Relaxed structures from a DFT study of the fcc Ir(111) / 4 atomic planes of rock-salt TaN(001) / fcc Ir(111) junction

They can include metastable forms and reference structures, such as a clean host or a free molecule. Learned potentials proposed many of the starting structures, and made any amorphous part.

The stack (Ir150N40Ta40), relaxed in r2SCAN under constraints:
230
Lattice="9.8122 0 0 0.2514 9.8073 0 0 0 43" pbc="T T F"
Ir 8.279 0.418 6.5
Ir 1.1 1.072 6.5
Ir 3.734 1.726 6.5
Ir 6.367 2.38 6.5
Ir 9 3.034 6.5
Ir 1.821 3.688 6.5
Ir 4.455 4.341 6.5
Ir 7.088 4.995 6.5
Ir 9.721 5.649 6.5
Ir 2.543 6.303 6.5
Ir 5.176 6.957 6.5
Ir 7.809 7.61 6.5
Ir 0.63 8.264 6.5
Ir 3.264 8.918 6.5
Ir 5.897 9.572 6.5
Ir 4.134 0.204 8.719
Ir 6.767 0.858 8.719
Ir 9.401 1.512 8.719
Ir 2.222 2.165 8.719
Ir 4.855 2.819 8.719
Ir 7.489 3.473 8.719
Ir 0.31 4.127 8.719
Ir 2.943 4.781 8.719
Ir 5.576 5.435 8.719
Ir 8.21 6.088 8.719
Ir 1.031 6.742 8.719
Ir 3.664 7.396 8.719
Ir 6.298 8.05 8.719
Ir 8.931 8.704 8.719
Ir 1.752 9.357 8.719
Ir 2.615 0.642 10.937
Ir 5.249 1.298 10.888
Ir 7.896 1.954 10.915
Ir 0.71 2.605 10.919
Ir 3.338 3.262 10.928
Ir 5.977 3.91 10.896
Ir 8.617 4.572 10.911
Ir 1.427 5.219 10.927
Ir 4.06 5.877 10.914
Ir 6.701 6.529 10.903
Ir 9.341 7.187 10.908
Ir 2.147 7.833 10.934
Ir 4.782 8.493 10.902
Ir 7.427 9.145 10.91
Ir 10.056 9.801 10.916
Ir 8.286 0.418 13.134
Ir 1.113 1.086 13.146
Ir 3.757 1.733 13.118
Ir 6.361 2.38 13.111
Ir 9.006 3.038 13.131
Ir 4.473 4.361 13.112
Ir 7.091 4.993 13.107
Ir 9.734 5.656 13.135
Ir 5.195 6.98 13.109
Ir 7.826 7.606 13.105
Ir 0.646 8.272 13.141
Ir 3.284 8.919 13.137
Ir 5.899 9.6 13.114
Ir 1.839 3.704 13.152
Ir 2.571 6.313 13.152
Ir 7.465 3.471 15.307
Ir 6.338 8.094 15.288
Ir 4.106 0.263 15.391
Ir 9.484 1.46 15.407
Ir 2.233 2.196 15.398
Ir 4.847 2.88 15.389
Ir 2.97 4.829 15.399
Ir 5.594 5.499 15.379
Ir 8.229 6.053 15.392
Ir 0.998 6.699 15.41
Ir 8.995 8.655 15.4
Ir 1.744 9.346 15.406
Ir 6.769 0.877 15.458
Ir 0.29 4.061 15.459
Ir 3.685 7.459 15.459
Ta 3.86 1.77 17.636
Ta 2.044 5.778 17.648
Ta 0.987 2.801 17.672
Ta 8.016 3.976 17.68
Ta 4.863 4.59 17.657
Ta 9.021 6.915 17.669
Ta 5.854 7.508 17.652
Ta 3.074 8.737 17.67
Ta 10.011 9.751 17.656
Ta 6.81 0.853 17.837
N 1.905 0.864 18.243
N 8.793 1.911 18.244
N 2.933 3.747 18.241
N 1.139 7.781 18.248
N 5.088 9.605 18.233
N 5.862 2.773 18.264
N 9.903 4.883 18.266
N 6.938 5.746 18.263
N 3.986 6.634 18.264
N 8.016 8.732 18.252
N 3.893 1.799 20.08
N 0.967 2.843 20.086
N 7.865 3.808 20.124
N 4.944 4.745 20.127
N 2.046 5.762 20.131
N 8.949 6.769 20.1
N 6.015 7.701 20.096
N 3.093 8.686 20.087
N 9.979 9.717 20.096
N 6.812 0.846 20.179
Ta 1.91 0.868 20.378
Ta 8.824 1.881 20.39
Ta 5.849 2.806 20.395
Ta 2.935 3.758 20.375
Ta 9.873 4.825 20.394
Ta 6.96 5.761 20.379
Ta 4.041 6.703 20.399
Ta 1.124 7.752 20.385
Ta 7.995 8.686 20.375
Ta 5.053 9.638 20.37
Ta 6.847 0.893 22.478
Ta 3.934 1.848 22.458
Ta 0.958 2.773 22.463
Ta 7.871 3.783 22.475
Ta 4.979 4.823 22.483
Ta 2.041 5.776 22.478
Ta 8.908 6.708 22.468
Ta 5.991 7.756 22.456
Ta 3.075 8.7 22.475
Ta 9.971 9.635 22.458
N 1.917 0.845 22.728
N 2.969 3.808 22.675
N 7.987 8.697 22.723
N 5.09 9.716 22.727
N 8.814 1.809 22.767
N 5.889 2.854 22.773
N 9.867 4.744 22.756
N 6.939 5.774 22.766
N 4.018 6.761 22.76
N 1.085 7.692 22.753
N 6.848 0.904 24.612
N 3.92 1.881 24.589
N 0.989 2.742 24.609
N 7.877 3.788 24.61
N 4.944 4.854 24.62
N 2.018 5.73 24.601
N 8.894 6.678 24.605
N 6.047 7.826 24.59
N 3.096 8.717 24.59
N 9.942 9.577 24.587
Ta 2.976 3.802 25.016
Ta 4.917 0.062 25.197
Ta 1.765 0.679 25.172
Ta 8.795 1.851 25.181
Ta 5.922 2.881 25.217
Ta 9.834 4.707 25.197
Ta 6.959 5.721 25.183
Ta 4.177 6.953 25.202
Ta 1.01 7.545 25.184
Ta 7.988 8.682 25.205
Ir 9.489 0.587 27.393
Ir 0.296 3.189 27.446
Ir 3.01 3.771 27.395
Ir 8.287 5.11 27.446
Ir 6.346 6.996 27.395
Ir 9.033 7.758 27.442
Ir 2.315 1.177 27.545
Ir 4.932 1.769 27.464
Ir 7.547 2.453 27.455
Ir 5.673 4.385 27.462
Ir 1.036 5.801 27.453
Ir 1.803 8.402 27.462
Ir 4.438 8.956 27.474
Ir 7.061 9.627 27.454
Ir 3.694 6.361 27.565
Ir 5.307 0.287 29.741
Ir 7.941 0.944 29.701
Ir 0.774 1.61 29.721
Ir 3.418 2.268 29.742
Ir 6.023 2.916 29.735
Ir 8.667 3.562 29.707
Ir 1.494 4.23 29.719
Ir 4.132 4.855 29.739
Ir 6.747 5.537 29.716
Ir 9.385 6.184 29.712
Ir 2.205 6.849 29.748
Ir 4.836 7.475 29.745
Ir 7.46 8.142 29.701
Ir 0.297 8.8 29.717
Ir 2.94 9.462 29.746
Ir 1.163 0.077 31.941
Ir 6.442 1.386 31.924
Ir 9.07 2.043 31.934
Ir 1.884 2.694 31.938
Ir 7.165 4.006 31.916
Ir 9.788 4.654 31.937
Ir 2.605 5.311 31.943
Ir 7.884 6.622 31.919
Ir 0.691 7.269 31.944
Ir 5.971 8.578 31.939
Ir 8.604 9.236 31.926
Ir 3.803 0.738 31.956
Ir 4.531 3.35 31.964
Ir 5.249 5.962 31.951
Ir 3.33 7.926 31.95
Ir 9.47 0.521 34.134
Ir 2.291 1.175 34.134
Ir 4.925 1.829 34.134
Ir 7.558 2.483 34.134
Ir 0.379 3.136 34.134
Ir 3.013 3.79 34.134
Ir 5.646 4.444 34.134
Ir 8.279 5.098 34.134
Ir 1.1 5.752 34.134
Ir 3.734 6.406 34.134
Ir 6.367 7.059 34.134
Ir 9 7.713 34.134
Ir 1.822 8.367 34.134
Ir 4.455 9.021 34.134
Ir 7.088 9.675 34.134
Ir 5.325 0.307 36.353
Ir 7.959 0.961 36.353
Ir 0.78 1.614 36.353
Ir 3.413 2.268 36.353
Ir 6.046 2.922 36.353
Ir 8.68 3.576 36.353
Ir 1.501 4.23 36.353
Ir 4.134 4.883 36.353
Ir 6.768 5.537 36.353
Ir 9.401 6.191 36.353
Ir 2.222 6.845 36.353
Ir 4.855 7.499 36.353
Ir 7.489 8.153 36.353
Ir 0.31 8.806 36.353
Ir 2.943 9.46 36.353

The stack (Ir150N40Ta40), relaxed in r2SCAN under constraints:
230
Lattice="9.8122 0 0 0.2514 9.8073 0 0 0 43" pbc="T T F"
Ir 8.279 0.418 6.5
Ir 1.1 1.072 6.5
Ir 3.734 1.726 6.5
Ir 6.367 2.38 6.5
Ir 9 3.034 6.5
Ir 1.821 3.688 6.5
Ir 4.455 4.341 6.5
Ir 7.088 4.995 6.5
Ir 9.721 5.649 6.5
Ir 2.543 6.303 6.5
Ir 5.176 6.957 6.5
Ir 7.809 7.61 6.5
Ir 0.63 8.264 6.5
Ir 3.264 8.918 6.5
Ir 5.897 9.572 6.5
Ir 4.134 0.204 8.719
Ir 6.767 0.858 8.719
Ir 9.401 1.512 8.719
Ir 2.222 2.165 8.719
Ir 4.855 2.819 8.719
Ir 7.489 3.473 8.719
Ir 0.31 4.127 8.719
Ir 2.943 4.781 8.719
Ir 5.576 5.435 8.719
Ir 8.21 6.088 8.719
Ir 1.031 6.742 8.719
Ir 3.664 7.396 8.719
Ir 6.298 8.05 8.719
Ir 8.931 8.704 8.719
Ir 1.752 9.357 8.719
Ir 2.629 0.649 10.913
Ir 5.251 1.296 10.927
Ir 7.884 1.955 10.912
Ir 0.714 2.607 10.902
Ir 3.353 3.264 10.91
Ir 5.97 3.91 10.934
Ir 8.607 4.571 10.901
Ir 1.44 5.223 10.91
Ir 4.068 5.878 10.917
Ir 6.69 6.526 10.936
Ir 9.325 7.184 10.887
Ir 2.16 7.839 10.916
Ir 4.785 8.489 10.919
Ir 7.413 9.147 10.927
Ir 10.054 9.795 10.896
Ir 8.297 0.439 13.11
Ir 1.103 1.072 13.108
Ir 3.747 1.733 13.138
Ir 9.019 3.058 13.107
Ir 1.839 3.685 13.106
Ir 4.471 4.349 13.143
Ir 7.108 4.995 13.135
Ir 9.723 5.679 13.11
Ir 2.549 6.303 13.138
Ir 5.188 6.97 13.148
Ir 7.834 7.617 13.115
Ir 0.626 8.266 13.111
Ir 3.269 8.923 13.135
Ir 6.396 2.389 13.15
Ir 5.915 9.588 13.152
Ir 0.349 4.175 15.281
Ir 1.727 9.36 15.311
Ir 6.796 0.903 15.398
Ir 9.42 1.579 15.378
Ir 2.242 2.135 15.396
Ir 4.825 2.774 15.412
Ir 3.012 4.733 15.405
Ir 5.572 5.421 15.409
Ir 8.185 6.144 15.386
Ir 3.75 7.341 15.412
Ir 6.312 8.078 15.398
Ir 8.926 8.764 15.386
Ir 4.112 0.135 15.458
Ir 7.511 3.532 15.46
Ir 1.026 6.764 15.459
Ta 5.903 1.853 17.648
Ta 9.704 3.558 17.643
Ta 7.967 7.641 17.63
Ta 2.051 0.026 17.681
Ta 8.719 0.65 17.657
Ta 3.067 2.975 17.669
Ta 6.924 4.807 17.671
Ta 4.054 5.815 17.663
Ta 5.089 8.68 17.67
Ta 1.112 6.724 17.837
N 2.057 4.791 18.25
N 8.942 5.667 18.231
N 6.013 6.739 18.243
N 3.086 7.778 18.244
N 7.039 9.621 18.241
N 3.946 0.945 18.264
N 0.976 1.8 18.262
N 7.841 2.696 18.265
N 4.995 3.847 18.25
N 9.971 8.643 18.265
N 8.799 0.808 20.144
N 5.901 1.825 20.137
N 2.996 2.834 20.089
N 9.862 3.756 20.083
N 6.947 4.751 20.095
N 4.02 5.777 20.111
N 8.006 7.674 20.073
N 5.067 8.71 20.079
N 2.16 9.677 20.129
N 1.107 6.713 20.181
Ta 3.915 0.886 20.387
Ta 1.024 1.83 20.375
Ta 7.903 2.769 20.401
Ta 4.971 3.813 20.39
Ta 2.007 4.732 20.371
Ta 8.912 5.701 20.359
Ta 6.037 6.75 20.377
Ta 3.123 7.748 20.394
Ta 9.95 8.675 20.398
Ta 7.024 9.621 20.373
Ta 9.838 3.817 22.448
Ta 8.832 0.883 22.49
Ta 5.919 1.85 22.478
Ta 2.958 2.771 22.46
Ta 6.904 4.753 22.475
Ta 4.017 5.699 22.463
Ta 1.156 6.772 22.476
Ta 8.041 7.716 22.452
Ta 5.056 8.643 22.456
Ta 2.143 9.642 22.473
N 3.907 0.807 22.739
N 2.029 4.761 22.71
N 8.941 5.776 22.706
N 6.021 6.715 22.722
N 7.073 9.679 22.668
N 0.982 1.835 22.756
N 7.878 2.827 22.765
N 4.932 3.75 22.761
N 3.113 7.682 22.771
N 9.985 8.718 22.777
N 8.8 0.918 24.619
N 5.871 1.793 24.599
N 2.933 2.738 24.599
N 9.901 3.889 24.584
N 6.952 4.783 24.587
N 3.983 5.639 24.586
N 1.141 6.771 24.608
N 8.021 7.748 24.585
N 5.094 8.614 24.605
N 2.167 9.653 24.606
Ta 7.068 9.668 25.012
Ta 3.874 0.77 25.187
Ta 1.005 1.778 25.179
Ta 8.038 3.026 25.206
Ta 4.862 3.609 25.181
Ta 2.026 4.732 25.202
Ta 9.022 5.934 25.192
Ta 5.878 6.558 25.169
Ta 3.091 7.713 25.179
Ta 10.025 8.751 25.219
Ir 2.355 1.164 27.441
Ir 4.915 1.853 27.445
Ir 0.416 3.053 27.389
Ir 3.102 3.811 27.438
Ir 3.814 6.45 27.391
Ir 4.428 9.052 27.438
Ir 7.152 9.628 27.389
Ir 9.554 0.441 27.463
Ir 5.685 4.451 27.454
Ir 8.319 5.007 27.47
Ir 1.13 5.682 27.451
Ir 6.451 7.034 27.539
Ir 9.064 7.629 27.463
Ir 1.866 8.315 27.452
Ir 7.577 2.411 27.567
Ir 5.378 0.282 29.712
Ir 8.016 0.906 29.739
Ir 0.818 1.59 29.715
Ir 3.456 2.236 29.706
Ir 6.087 2.901 29.743
Ir 8.72 3.527 29.742
Ir 1.53 4.196 29.699
Ir 4.18 4.852 29.712
Ir 6.824 5.513 29.741
Ir 9.442 6.146 29.739
Ir 2.263 6.804 29.698
Ir 4.909 7.47 29.715
Ir 7.552 8.127 29.738
Ir 0.344 8.775 29.734
Ir 2.99 9.422 29.701
Ir 1.237 0.059 31.913
Ir 3.859 0.707 31.933
Ir 6.487 1.363 31.939
Ir 9.132 2.014 31.949
Ir 1.956 2.675 31.915
Ir 4.574 3.321 31.94
Ir 7.212 3.978 31.947
Ir 9.854 4.63 31.937
Ir 2.675 5.289 31.922
Ir 5.297 5.936 31.937
Ir 0.764 7.246 31.922
Ir 3.393 7.903 31.931
Ir 6.017 8.553 31.933
Ir 7.936 6.597 31.954
Ir 8.665 9.209 31.962
Ir 9.529 0.496 34.131
Ir 2.35 1.15 34.131
Ir 4.983 1.804 34.131
Ir 7.617 2.458 34.131
Ir 0.438 3.112 34.131
Ir 3.071 3.765 34.131
Ir 5.704 4.419 34.131
Ir 8.338 5.073 34.131
Ir 1.159 5.727 34.131
Ir 3.792 6.381 34.131
Ir 6.426 7.035 34.131
Ir 9.059 7.688 34.131
Ir 1.88 8.342 34.131
Ir 4.513 8.996 34.131
Ir 7.147 9.65 34.131
Ir 5.384 0.282 36.35
Ir 8.017 0.936 36.35
Ir 0.838 1.59 36.35
Ir 3.472 2.243 36.35
Ir 6.105 2.897 36.35
Ir 8.738 3.551 36.35
Ir 1.56 4.205 36.35
Ir 4.193 4.859 36.35
Ir 6.826 5.513 36.35
Ir 9.46 6.166 36.35
Ir 2.281 6.82 36.35
Ir 4.914 7.474 36.35
Ir 7.547 8.128 36.35
Ir 0.369 8.782 36.35
Ir 3.002 9.435 36.35

The stack (Ir150N40Ta40), relaxed in r2SCAN under constraints:
230
Lattice="9.8122 0 0 0.2514 9.8073 0 0 0 43" pbc="T T F"
Ir 8.279 0.418 6.5
Ir 1.1 1.072 6.5
Ir 3.734 1.726 6.5
Ir 6.367 2.38 6.5
Ir 9 3.034 6.5
Ir 1.821 3.688 6.5
Ir 4.455 4.341 6.5
Ir 7.088 4.995 6.5
Ir 9.721 5.649 6.5
Ir 2.543 6.303 6.5
Ir 5.176 6.957 6.5
Ir 7.809 7.61 6.5
Ir 0.63 8.264 6.5
Ir 3.264 8.918 6.5
Ir 5.897 9.572 6.5
Ir 4.134 0.204 8.719
Ir 6.767 0.858 8.719
Ir 9.401 1.512 8.719
Ir 2.222 2.165 8.719
Ir 4.855 2.819 8.719
Ir 7.489 3.473 8.719
Ir 0.31 4.127 8.719
Ir 2.943 4.781 8.719
Ir 5.576 5.435 8.719
Ir 8.21 6.088 8.719
Ir 1.031 6.742 8.719
Ir 3.664 7.396 8.719
Ir 6.298 8.05 8.719
Ir 8.931 8.704 8.719
Ir 1.752 9.357 8.719
Ir 2.626 0.646 10.902
Ir 5.265 1.302 10.908
Ir 7.884 1.949 10.935
Ir 0.707 2.609 10.902
Ir 3.351 3.261 10.911
Ir 5.98 3.917 10.917
Ir 8.603 4.565 10.937
Ir 1.425 5.221 10.887
Ir 4.073 5.877 10.914
Ir 6.698 6.527 10.917
Ir 9.326 7.185 10.928
Ir 2.153 7.834 10.896
Ir 4.793 8.495 10.91
Ir 7.416 9.142 10.928
Ir 10.048 9.801 10.913
Ir 1.12 1.095 13.112
Ir 3.751 1.723 13.106
Ir 6.382 2.388 13.142
Ir 9.021 3.034 13.137
Ir 1.824 3.714 13.116
Ir 4.46 4.342 13.138
Ir 7.1 5.009 13.148
Ir 9.745 5.656 13.118
Ir 2.536 6.3 13.108
Ir 5.183 6.96 13.127
Ir 0.649 8.285 13.112
Ir 3.267 8.917 13.105
Ir 5.911 9.579 13.137
Ir 8.309 0.429 13.152
Ir 7.829 7.626 13.153
Ir 2.264 2.207 15.295
Ir 3.642 7.39 15.291
Ir 4.159 0.164 15.39
Ir 6.737 0.815 15.409
Ir 4.922 2.768 15.408
Ir 7.482 3.464 15.407
Ir 0.284 4.186 15.392
Ir 5.659 5.381 15.411
Ir 8.223 6.12 15.404
Ir 1.025 6.802 15.387
Ir 8.958 8.752 15.404
Ir 1.774 9.42 15.386
Ir 9.421 1.572 15.459
Ir 2.938 4.799 15.47
Ir 6.272 7.983 15.454
Ta 9.881 5.708 17.636
Ta 8.059 9.721 17.648
Ta 4.965 1.05 17.666
Ta 1.797 1.651 17.66
Ta 8.828 2.865 17.661
Ta 5.963 3.878 17.662
Ta 7.003 6.746 17.677
Ta 4.207 7.922 17.65
Ta 1.052 8.527 17.669
Ta 3.031 4.792 17.846
N 6.902 1.899 18.247
N 1.04 3.738 18.228
N 4.996 5.84 18.249
N 2.083 6.723 18.248
N 8.945 7.687 18.25
N 6.113 8.821 18.248
N 9.741 0.771 18.277
N 3.966 2.868 18.267
N 7.933 4.805 18.251
N 3.154 9.714 18.261
N 4.922 0.896 20.101
N 8.831 2.793 20.061
N 5.94 3.844 20.077
N 0.148 5.772 20.103
N 6.997 6.785 20.101
N 4.083 7.741 20.055
N 1.165 8.71 20.114
N 1.979 1.879 20.164
N 8.018 9.668 20.216
N 2.973 4.774 20.252
Ta 9.798 0.835 20.415
Ta 6.893 1.887 20.382
Ta 3.976 2.827 20.406
Ta 0.887 3.78 20.353
Ta 7.936 4.797 20.372
Ta 5.039 5.797 20.393
Ta 2.17 6.817 20.372
Ta 8.979 7.672 20.397
Ta 5.971 8.718 20.358
Ta 3.191 9.728 20.368
Ta 4.866 0.94 22.448
Ta 9.855 5.771 22.442
Ta 4.048 7.772 22.434
Ta 1.85 1.781 22.472
Ta 8.797 2.809 22.458
Ta 5.903 3.817 22.476
Ta 3.142 4.826 22.491
Ta 6.949 6.727 22.47
Ta 1.08 8.677 22.479
Ta 8.121 9.7 22.491
N 1.053 3.829 22.596
N 6.075 8.752 22.635
N 3.875 2.836 22.745
N 2.047 6.724 22.679
N 8.913 7.708 22.741
N 3.112 9.7 22.734
N 9.752 0.861 22.794
N 6.841 1.827 22.756
N 7.895 4.764 22.771
N 5.01 5.818 22.787
N 4.895 0.937 24.597
N 1.932 1.862 24.603
N 8.84 2.772 24.602
N 5.898 3.824 24.598
N 2.984 4.872 24.618
N 9.862 5.72 24.578
N 6.94 6.726 24.603
N 4.105 7.843 24.57
N 1.105 8.659 24.585
N 7.99 9.6 24.603
Ta 0.963 3.789 24.999
Ta 2.975 0.062 25.157
Ta 9.633 0.641 25.223
Ta 6.831 1.9 25.18
Ta 3.943 2.905 25.194
Ta 7.857 4.737 25.205
Ta 5.005 5.781 25.179
Ta 2.222 6.918 25.168
Ta 8.875 7.539 25.204
Ta 6.051 8.754 25.201
Ir 7.407 0.637 27.397
Ir 2.909 1.839 27.443
Ir 5.469 2.527 27.438
Ir 0.927 3.875 27.373
Ir 3.645 4.448 27.438
Ir 6.211 5.183 27.449
Ir 4.259 7.049 27.386
Ir 2.385 9.055 27.433
Ir 4.973 9.686 27.433
Ir 8.081 3.25 27.457
Ir 8.823 5.869 27.46
Ir 1.623 6.471 27.535
Ir 6.944 7.815 27.451
Ir 9.567 8.494 27.482
Ir 0.246 1.289 27.574
Ir 8.915 0.167 29.745
Ir 1.735 0.792 29.741
Ir 4.367 1.456 29.703
Ir 7.006 2.103 29.713
Ir 9.619 2.791 29.738
Ir 2.445 3.411 29.708
Ir 5.084 4.078 29.698
Ir 7.73 4.725 29.733
Ir 0.521 5.374 29.734
Ir 3.165 6.032 29.713
Ir 5.811 6.695 29.698
Ir 8.444 7.353 29.739
Ir 1.252 7.989 29.739
Ir 3.893 8.647 29.707
Ir 6.542 9.304 29.698
Ir 3.249 0.372 31.937
Ir 5.866 1.018 31.913
Ir 8.503 1.68 31.947
Ir 1.337 2.331 31.936
Ir 3.963 2.986 31.93
Ir 6.585 3.634 31.911
Ir 2.057 4.947 31.93
Ir 4.681 5.597 31.928
Ir 7.31 6.254 31.921
Ir 2.777 7.564 31.934
Ir 5.398 8.212 31.92
Ir 8.032 8.87 31.935
Ir 0.862 9.522 31.947
Ir 9.221 4.292 31.961
Ir 9.95 6.903 31.952
Ir 7.385 0.582 34.128
Ir 0.206 1.235 34.128
Ir 2.839 1.889 34.128
Ir 5.473 2.543 34.128
Ir 8.106 3.197 34.128
Ir 0.927 3.851 34.128
Ir 3.561 4.504 34.128
Ir 6.194 5.158 34.128
Ir 8.827 5.812 34.128
Ir 1.648 6.466 34.128
Ir 4.282 7.12 34.128
Ir 6.915 7.774 34.128
Ir 9.548 8.427 34.128
Ir 2.37 9.081 34.128
Ir 5.003 9.735 34.128
Ir 8.897 0.142 36.347
Ir 1.718 0.796 36.347
Ir 4.351 1.45 36.347
Ir 6.984 2.104 36.347
Ir 9.618 2.757 36.347
Ir 2.439 3.411 36.347
Ir 5.072 4.065 36.347
Ir 7.706 4.719 36.347
Ir 0.527 5.373 36.347
Ir 3.16 6.027 36.347
Ir 5.793 6.68 36.347
Ir 8.427 7.334 36.347
Ir 1.248 7.988 36.347
Ir 3.881 8.642 36.347
Ir 6.515 9.296 36.347

The stack (Ir149N40Ta40), relaxed in r2SCAN under constraints:
229
Lattice="9.8122 0 0 0.2514 9.8073 0 0 0 43" pbc="T T F"
Ir 8.279 0.418 6.5
Ir 1.1 1.072 6.5
Ir 3.734 1.726 6.5
Ir 6.367 2.38 6.5
Ir 9 3.034 6.5
Ir 1.821 3.688 6.5
Ir 4.455 4.341 6.5
Ir 7.088 4.995 6.5
Ir 9.721 5.649 6.5
Ir 2.543 6.303 6.5
Ir 5.176 6.957 6.5
Ir 7.809 7.61 6.5
Ir 0.63 8.264 6.5
Ir 3.264 8.918 6.5
Ir 5.897 9.572 6.5
Ir 4.134 0.204 8.719
Ir 6.767 0.858 8.719
Ir 9.401 1.512 8.719
Ir 2.222 2.165 8.719
Ir 4.855 2.819 8.719
Ir 7.489 3.473 8.719
Ir 0.31 4.127 8.719
Ir 2.943 4.781 8.719
Ir 5.576 5.435 8.719
Ir 8.21 6.088 8.719
Ir 1.031 6.742 8.719
Ir 3.664 7.396 8.719
Ir 6.298 8.05 8.719
Ir 8.931 8.704 8.719
Ir 1.752 9.357 8.719
Ir 2.619 0.645 10.926
Ir 5.247 1.29 10.914
Ir 7.904 1.956 10.887
Ir 0.726 2.607 10.943
Ir 3.332 3.252 10.917
Ir 5.972 3.909 10.908
Ir 8.623 4.573 10.894
Ir 1.435 5.223 10.939
Ir 4.052 5.864 10.914
Ir 6.7 6.529 10.901
Ir 9.34 7.188 10.904
Ir 2.151 7.841 10.93
Ir 4.77 8.483 10.918
Ir 7.427 9.145 10.889
Ir 0.253 9.803 10.921
Ir 8.28 0.441 13.101
Ir 6.389 2.374 13.083
Ir 9.023 3.053 13.115
Ir 4.446 4.308 13.134
Ir 7.101 5.008 13.093
Ir 9.733 5.669 13.117
Ir 5.184 6.934 13.098
Ir 7.82 7.637 13.107
Ir 0.653 8.283 13.132
Ir 5.92 9.555 13.086
Ir 1.135 1.099 13.181
Ir 3.736 1.725 13.171
Ir 1.846 3.682 13.203
Ir 2.562 6.304 13.166
Ir 3.281 8.937 13.167
Ir 9.359 1.564 15.339
Ir 5.575 5.413 15.322
Ir 8.958 8.75 15.345
Ir 4.182 0.154 15.376
Ir 6.769 0.843 15.351
Ir 4.891 2.802 15.36
Ir 7.506 3.493 15.361
Ir 0.244 4.195 15.369
Ir 8.253 6.139 15.364
Ir 1.016 6.841 15.409
Ir 3.661 7.333 15.435
Ir 6.285 8.013 15.357
Ir 1.789 9.492 15.448
Ir 2.885 4.661 15.493
Ta 3.089 0.152 17.627
Ta 0.18 0.993 17.65
Ta 7.1 2.15 17.609
Ta 1.32 4.08 17.635
Ta 8.166 4.93 17.626
Ta 5.279 6.265 17.646
Ta 6.299 9.168 17.625
Ta 4.224 3.216 17.677
Ta 2.333 7.014 17.674
Ta 9.2 7.791 17.662
N 2.196 2.119 18.079
N 8.036 0.153 18.214
N 5.122 1.238 18.237
N 9.088 3.031 18.225
N 6.176 4.115 18.235
N 3.319 5.145 18.234
N 0.342 5.936 18.243
N 7.238 7.026 18.218
N 4.338 8.117 18.241
N 1.355 8.888 18.232
N 0.198 1.098 20.038
N 3.118 0.184 20.068
N 7.11 2.134 20.101
N 1.304 4.066 20.08
N 8.175 5.058 20.07
N 5.258 6.076 20.078
N 2.344 7.031 20.115
N 9.216 7.971 20.087
N 6.331 9.027 20.057
N 4.157 3.105 20.153
Ta 8.051 0.165 20.334
Ta 2.104 2.085 20.3
Ta 9.122 3.073 20.323
Ta 7.209 7.036 20.334
Ta 5.103 1.17 20.359
Ta 6.225 4.119 20.362
Ta 3.307 5.096 20.377
Ta 0.32 5.976 20.373
Ta 4.368 8.071 20.357
Ta 1.396 8.962 20.364
Ta 3.15 0.159 22.418
Ta 0.178 1.112 22.402
Ta 7.056 2.106 22.445
Ta 1.304 4.13 22.42
Ta 8.136 5.037 22.433
Ta 5.205 6.07 22.43
Ta 9.244 7.988 22.432
Ta 6.32 9.011 22.426
Ta 4.262 3.157 22.453
Ta 2.276 7.022 22.461
N 2.221 2.148 22.553
N 8.032 0.147 22.721
N 5.097 1.155 22.73
N 9.093 3.083 22.683
N 6.184 4.11 22.746
N 3.252 5.082 22.733
N 0.305 6.03 22.737
N 7.226 7.025 22.672
N 4.302 8.016 22.708
N 1.405 8.999 22.712
N 3.141 0.218 24.551
N 0.221 1.088 24.558
N 7.102 2.11 24.568
N 4.169 3.169 24.584
N 1.249 4.055 24.551
N 8.123 5.002 24.569
N 5.279 6.142 24.558
N 2.324 7.05 24.565
N 9.168 7.915 24.553
N 6.328 9.031 24.563
Ta 2.198 2.135 24.983
Ta 8.025 0.168 25.134
Ta 9.064 3.032 25.146
Ta 0.239 5.871 25.141
Ta 1.25 8.835 25.131
Ta 5.15 1.202 25.182
Ta 6.194 4.039 25.155
Ta 3.408 5.292 25.173
Ta 7.217 6.998 25.162
Ta 4.396 8.202 25.155
Ir 4.196 0.075 27.426
Ir 6.81 0.76 27.412
Ir 9.371 1.497 27.395
Ir 2.285 2.071 27.353
Ir 4.938 2.695 27.427
Ir 7.551 3.417 27.407
Ir 0.298 4.106 27.401
Ir 5.612 5.308 27.363
Ir 8.298 6.066 27.399
Ir 1.07 6.699 27.424
Ir 3.704 7.259 27.439
Ir 6.326 7.937 27.414
Ir 9.008 8.703 27.354
Ir 2.961 4.662 27.531
Ir 1.837 9.283 27.5
Ir 2.685 0.571 29.701
Ir 5.29 1.22 29.698
Ir 7.936 1.866 29.664
Ir 0.762 2.533 29.673
Ir 3.4 3.157 29.703
Ir 6.015 3.842 29.679
Ir 8.653 4.489 29.669
Ir 1.471 5.152 29.707
Ir 4.104 5.778 29.708
Ir 6.727 6.448 29.664
Ir 9.376 7.104 29.675
Ir 2.208 7.764 29.705
Ir 4.826 8.399 29.704
Ir 7.46 9.056 29.661
Ir 0.293 9.722 29.676
Ir 8.338 0.348 31.894
Ir 1.15 0.997 31.896
Ir 3.798 1.653 31.925
Ir 6.434 2.311 31.876
Ir 9.056 2.958 31.895
Ir 1.871 3.614 31.902
Ir 4.517 4.266 31.912
Ir 7.153 4.927 31.878
Ir 9.771 5.573 31.903
Ir 2.597 6.229 31.912
Ir 5.239 6.882 31.901
Ir 7.872 7.541 31.886
Ir 0.682 8.188 31.9
Ir 3.321 8.848 31.918
Ir 5.962 9.498 31.886
Ir 4.192 0.133 34.094
Ir 6.825 0.787 34.094
Ir 9.459 1.44 34.094
Ir 2.28 2.094 34.094
Ir 4.913 2.748 34.094
Ir 7.547 3.402 34.094
Ir 0.368 4.056 34.094
Ir 3.001 4.71 34.094
Ir 5.635 5.363 34.094
Ir 8.268 6.017 34.094
Ir 1.089 6.671 34.094
Ir 3.722 7.325 34.094
Ir 6.356 7.979 34.094
Ir 8.989 8.633 34.094
Ir 1.81 9.286 34.094
Ir 2.681 0.572 36.312
Ir 5.314 1.226 36.312
Ir 7.947 1.88 36.312
Ir 0.768 2.534 36.312
Ir 3.402 3.188 36.312
Ir 6.035 3.841 36.312
Ir 8.668 4.495 36.312
Ir 1.49 5.149 36.312
Ir 4.123 5.803 36.312
Ir 6.756 6.457 36.312
Ir 9.39 7.11 36.312
Ir 2.211 7.764 36.312
Ir 4.844 8.418 36.312
Ir 7.477 9.072 36.312
Ir 0.299 9.726 36.312
